Relaxed structures from a DFT study of Si substituting for Co at the Σ3 (112)[1-10] symmetric tilt grain boundary in fluorite CoSi2

They can include metastable forms and reference structures, such as a clean host or a free molecule. Learned potentials proposed many of the starting structures, and made any amorphous part.

A slab (65 Co and 133 Si atoms), relaxed in r2SCAN with the first 27 atoms held:
198
Lattice="11.276 0 0 0 9.2068 0 0 0 36.63" pbc="T T F"
Si 0.942 2.056 15.955
Si 4.701 2.056 15.955
Si 8.459 2.056 15.955
Co 0.942 4.343 16.138
Co 4.701 4.343 16.138
Co 8.459 4.343 16.138
Si 0.942 6.712 16.061
Si 4.701 6.712 16.061
Si 8.459 6.712 16.061
Si 2.821 5.323 17.182
Si 6.58 5.323 17.182
Si 10.339 5.323 17.182
Co 2.821 7.716 17.198
Co 6.58 7.716 17.198
Co 10.339 7.716 17.198
Si 2.821 0.9 17.333
Si 6.58 0.9 17.333
Si 10.339 0.9 17.333
Si 0.942 2.677 18.299
Si 4.701 2.677 18.299
Si 8.459 2.677 18.299
Co 0.942 4.953 18.475
Co 4.701 4.953 18.475
Co 8.459 4.953 18.475
Si 0.942 7.269 18.515
Si 4.701 7.269 18.515
Si 8.459 7.269 18.515
Co 6.575 4.181 6.505
Co 10.358 4.18 6.506
Si 6.606 6.409 6.557
Si 10.325 6.408 6.557
Si 2.828 6.501 6.562
Si 0.954 4.984 7.446
Si 4.704 4.985 7.447
Co 0.946 7.268 7.403
Co 4.708 7.268 7.403
Co 8.465 7.284 7.432
Si 0.954 0.35 7.506
Si 4.697 0.35 7.508
Si 8.462 0.36 7.518
Si 8.466 4.972 7.453
Co 2.826 1.2 8.482
Co 6.578 1.204 8.458
Co 10.35 1.204 8.457
Si 2.821 3.446 8.484
Si 2.827 8.108 8.498
Si 6.579 8.107 8.479
Si 10.351 8.107 8.478
Si 6.592 3.451 8.587
Si 10.327 3.451 8.588
Si 0.951 1.938 9.602
Si 4.701 1.937 9.602
Si 8.464 1.942 9.595
Co 0.967 4.241 9.598
Co 4.679 4.24 9.597
Co 8.461 4.251 9.646
Si 0.945 6.541 9.574
Si 4.703 6.541 9.575
Si 8.461 6.54 9.588
Si 6.582 0.436 10.638
Si 10.342 0.436 10.638
Co 6.577 7.327 10.64
Co 10.348 7.328 10.64
Si 2.824 0.435 10.653
Si 2.825 5.018 10.675
Si 6.563 5.02 10.671
Si 10.361 5.021 10.671
Co 2.824 7.323 10.652
Si 0.946 8.102 11.723
Si 4.702 8.102 11.724
Si 8.462 8.099 11.716
Co 0.941 1.181 11.773
Co 4.707 1.181 11.772
Co 8.463 1.181 11.768
Si 0.945 3.479 11.771
Si 4.698 3.48 11.77
Si 8.459 3.473 11.793
Si 2.821 6.549 12.819
Si 6.58 6.551 12.813
Si 10.336 6.552 12.812
Si 2.824 1.945 12.86
Si 6.582 1.945 12.861
Si 10.341 1.946 12.861
Co 2.822 4.244 12.858
Co 6.576 4.246 12.856
Co 10.343 4.246 12.856
Si 0.941 0.433 13.917
Si 4.701 0.433 13.917
Si 8.459 0.432 13.914
Si 0.945 5.034 13.924
Si 4.7 5.035 13.924
Si 8.46 5.033 13.923
Co 0.94 7.327 13.889
Co 4.702 7.327 13.889
Co 8.459 7.327 13.887
Si 2.822 8.107 14.909
Si 6.582 8.107 14.909
Si 10.338 8.107 14.909
Si 2.821 3.574 15.024
Si 6.58 3.575 15.023
Si 10.338 3.575 15.023
Co 2.821 1.18 15.099
Co 6.581 1.181 15.098
Co 10.338 1.181 15.098
Co 2.821 1.866 19.337
Co 6.582 1.869 19.337
Co 10.337 1.869 19.337
Si 2.821 8.738 19.429
Si 6.583 8.74 19.432
Si 10.337 8.74 19.432
Si 2.821 4.187 19.534
Si 6.581 4.191 19.54
Si 10.337 4.191 19.54
Si 0.939 1.145 20.528
Si 4.704 1.145 20.528
Si 8.46 1.148 20.537
Si 0.94 5.734 20.591
Si 4.704 5.734 20.591
Si 8.46 5.736 20.591
Co 0.939 8.068 20.589
Co 4.703 8.068 20.588
Co 8.46 8.072 20.595
Si 2.822 2.635 21.588
Si 6.585 2.643 21.592
Si 10.335 2.644 21.592
Co 2.822 4.953 21.663
Co 6.585 4.965 21.672
Co 10.334 4.967 21.672
Si 2.821 7.261 21.667
Si 6.581 7.274 21.695
Si 10.337 7.274 21.697
Co 0.935 1.892 22.688
Co 4.708 1.892 22.689
Co 8.46 1.896 22.705
Si 0.939 4.18 22.713
Si 4.704 4.181 22.714
Si 8.459 4.187 22.745
Si 0.934 8.803 22.757
Si 4.709 8.803 22.756
Si 8.46 8.802 22.776
Si 2.82 1.147 23.796
Si 6.581 1.134 23.817
Si 10.337 1.134 23.817
Si 2.823 5.731 23.821
Si 6.605 5.735 23.834
Si 10.315 5.735 23.834
Co 2.821 8.04 23.827
Co 6.577 8.041 23.88
Co 10.341 8.042 23.882
Si 8.46 2.631 24.905
Si 0.925 2.655 24.873
Si 4.719 2.655 24.873
Co 0.913 4.944 24.863
Co 4.732 4.945 24.865
Co 8.46 4.932 24.917
Si 8.459 7.243 24.933
Si 0.949 7.253 24.918
Si 4.692 7.254 24.917
Si 2.822 4.234 25.934
Si 2.821 8.872 25.943
Co 2.822 1.946 25.969
Co 6.562 1.852 26.015
Co 10.357 1.851 26.016
Si 6.585 4.173 26.005
Si 10.335 4.173 26.004
Si 6.511 8.752 26.067
Si 10.407 8.752 26.07
Si 0.878 5.692 27.001
Si 4.769 5.693 27.003
Si 0.982 1.12 27.072
Si 4.66 1.12 27.072
Si 8.459 1.132 27.08
Si 8.461 5.697 27.067
Co 1.099 7.955 27.139
Co 4.54 7.956 27.136
Co 8.456 8.001 27.123
Co 2.823 5.246 28.005
Si 2.824 2.85 28.083
Si 6.6 2.685 28.162
Si 10.326 2.686 28.163
Co 6.582 4.981 28.186
Co 10.341 4.982 28.184
Si 6.531 7.243 28.199
Si 10.379 7.243 28.204
Si 8.461 4.132 29.143
Si 2.823 7.435 29.051
Co 0.963 1.953 29.217
Co 4.688 1.952 29.216
Si 0.995 4.258 29.235
Si 4.651 4.258 29.235
Si 8.469 8.847 29.151
Si 0.899 8.893 29.19
Si 4.751 8.889 29.19
Co 8.464 1.834 29.292
Si 6.533 1.151 30.179
Si 10.394 1.155 30.182
Si 2.826 1.42 30.172
Si 2.823 5.446 30.386

A slab (66 Co and 132 Si atoms), relaxed in r2SCAN with the first 27 atoms held:
198
Lattice="11.276 0 0 0 9.2068 0 0 0 36.63" pbc="T T F"
Si 0.942 2.056 15.955
Si 4.701 2.056 15.955
Si 8.459 2.056 15.955
Co 0.942 4.343 16.138
Co 4.701 4.343 16.138
Co 8.459 4.343 16.138
Si 0.942 6.712 16.061
Si 4.701 6.712 16.061
Si 8.459 6.712 16.061
Si 2.821 5.323 17.182
Si 6.58 5.323 17.182
Si 10.339 5.323 17.182
Co 2.821 7.716 17.198
Co 6.58 7.716 17.198
Co 10.339 7.716 17.198
Si 2.821 0.9 17.333
Si 6.58 0.9 17.333
Si 10.339 0.9 17.333
Si 0.942 2.677 18.299
Si 4.701 2.677 18.299
Si 8.459 2.677 18.299
Co 0.942 4.953 18.475
Co 4.701 4.953 18.475
Co 8.459 4.953 18.475
Si 0.942 7.269 18.515
Si 4.701 7.269 18.515
Si 8.459 7.269 18.515
Co 6.575 4.182 6.504
Co 10.359 4.181 6.505
Si 6.606 6.41 6.557
Si 10.325 6.409 6.557
Si 2.828 6.501 6.561
Si 0.954 4.984 7.446
Si 4.704 4.986 7.447
Co 0.946 7.268 7.403
Co 4.708 7.269 7.404
Co 8.465 7.284 7.433
Si 0.954 0.351 7.506
Si 4.697 0.35 7.508
Si 8.462 0.36 7.518
Si 8.466 4.972 7.453
Co 2.826 1.2 8.482
Co 6.578 1.204 8.458
Co 10.35 1.204 8.457
Si 2.821 3.447 8.485
Si 2.827 8.108 8.498
Si 6.579 8.107 8.479
Si 10.351 8.107 8.478
Si 6.592 3.451 8.586
Si 10.327 3.451 8.587
Si 0.951 1.938 9.602
Si 4.701 1.937 9.602
Si 8.464 1.942 9.595
Co 0.967 4.241 9.598
Co 4.679 4.24 9.597
Co 8.461 4.251 9.645
Si 0.945 6.541 9.575
Si 4.703 6.542 9.575
Si 8.461 6.54 9.588
Si 6.582 0.436 10.639
Si 10.342 0.436 10.638
Co 6.577 7.328 10.64
Co 10.348 7.328 10.64
Si 2.824 0.435 10.653
Si 2.825 5.018 10.675
Si 6.563 5.02 10.671
Si 10.361 5.021 10.671
Co 2.824 7.324 10.652
Si 0.946 8.102 11.724
Si 4.702 8.102 11.724
Si 8.462 8.099 11.716
Co 0.942 1.181 11.773
Co 4.707 1.181 11.772
Co 8.463 1.181 11.768
Si 0.945 3.479 11.771
Si 4.698 3.48 11.77
Si 8.459 3.474 11.793
Si 2.821 6.549 12.819
Si 6.58 6.551 12.812
Si 10.336 6.552 12.812
Si 2.824 1.945 12.86
Si 6.583 1.945 12.861
Si 10.341 1.946 12.861
Co 2.822 4.244 12.859
Co 6.576 4.246 12.856
Co 10.343 4.246 12.856
Si 0.941 0.433 13.917
Si 4.701 0.433 13.917
Si 8.459 0.432 13.914
Si 0.945 5.034 13.924
Si 4.7 5.035 13.924
Si 8.46 5.034 13.923
Co 0.94 7.327 13.89
Co 4.702 7.327 13.89
Co 8.459 7.327 13.887
Si 2.822 8.107 14.91
Si 6.582 8.108 14.909
Si 10.338 8.107 14.909
Si 2.821 3.574 15.024
Si 6.58 3.575 15.023
Si 10.338 3.575 15.023
Co 2.821 1.18 15.099
Co 6.581 1.181 15.098
Co 10.338 1.181 15.098
Co 2.821 1.865 19.335
Co 6.582 1.869 19.337
Co 10.336 1.868 19.337
Si 2.821 8.738 19.431
Si 6.584 8.74 19.433
Si 10.336 8.74 19.433
Si 2.821 4.186 19.531
Si 6.581 4.191 19.54
Si 10.336 4.191 19.54
Si 0.938 1.144 20.524
Si 4.704 1.144 20.524
Si 8.459 1.147 20.538
Si 0.938 5.733 20.591
Si 4.705 5.733 20.591
Si 8.46 5.735 20.591
Co 0.938 8.068 20.589
Co 4.704 8.068 20.588
Co 8.46 8.071 20.597
Si 2.822 2.632 21.586
Si 6.585 2.642 21.592
Si 10.335 2.642 21.592
Co 2.821 4.95 21.657
Co 6.586 4.964 21.672
Co 10.333 4.965 21.672
Si 2.821 7.256 21.661
Si 6.581 7.273 21.698
Si 10.337 7.273 21.699
Co 0.936 1.887 22.686
Co 4.708 1.887 22.686
Co 8.46 1.894 22.706
Si 0.94 4.176 22.707
Si 4.702 4.176 22.708
Si 8.459 4.186 22.748
Si 0.933 8.8 22.76
Si 4.711 8.8 22.759
Si 8.46 8.799 22.778
Si 2.821 1.143 23.797
Si 6.581 1.134 23.818
Si 10.338 1.133 23.817
Si 2.822 5.727 23.814
Si 6.607 5.734 23.834
Si 10.313 5.735 23.834
Co 2.821 8.035 23.821
Co 6.577 8.039 23.887
Co 10.342 8.04 23.888
Si 0.929 2.649 24.87
Si 4.715 2.65 24.87
Si 8.46 2.628 24.906
Co 0.912 4.941 24.854
Co 4.732 4.942 24.855
Co 8.46 4.931 24.923
Si 8.459 7.242 24.941
Si 0.954 7.253 24.922
Si 4.688 7.253 24.92
Si 2.822 4.219 25.915
Si 2.821 8.862 25.938
Co 6.558 1.848 26.018
Co 10.361 1.848 26.018
Co 2.821 1.93 25.975
Si 6.582 4.168 26.002
Si 10.337 4.169 26.002
Si 6.509 8.751 26.073
Si 10.408 8.752 26.074
Si 0.885 5.692 26.98
Si 4.761 5.693 26.981
Si 0.981 1.123 27.089
Si 4.661 1.122 27.088
Si 8.459 1.137 27.078
Si 8.461 5.698 27.075
Co 8.456 8.002 27.135
Co 1.117 7.955 27.157
Co 4.522 7.956 27.155
Co 2.823 5.201 27.994
Si 2.824 2.813 28.084
Si 6.587 2.69 28.163
Si 10.338 2.691 28.163
Co 6.566 4.988 28.18
Co 10.356 4.99 28.181
Si 6.524 7.248 28.196
Si 10.386 7.25 28.202
Si 8.461 4.147 29.133
Si 2.821 7.361 29.066
Si 8.467 8.87 29.149
Co 0.965 1.963 29.25
Co 4.684 1.961 29.248
Si 1.006 4.274 29.221
Si 4.64 4.274 29.221
Si 0.908 8.88 29.212
Si 4.739 8.876 29.213
Co 8.463 1.853 29.282
Si 6.542 1.166 30.185
Si 10.385 1.173 30.189
Si 2.825 1.438 30.212
Co 2.824 5.396 30.238
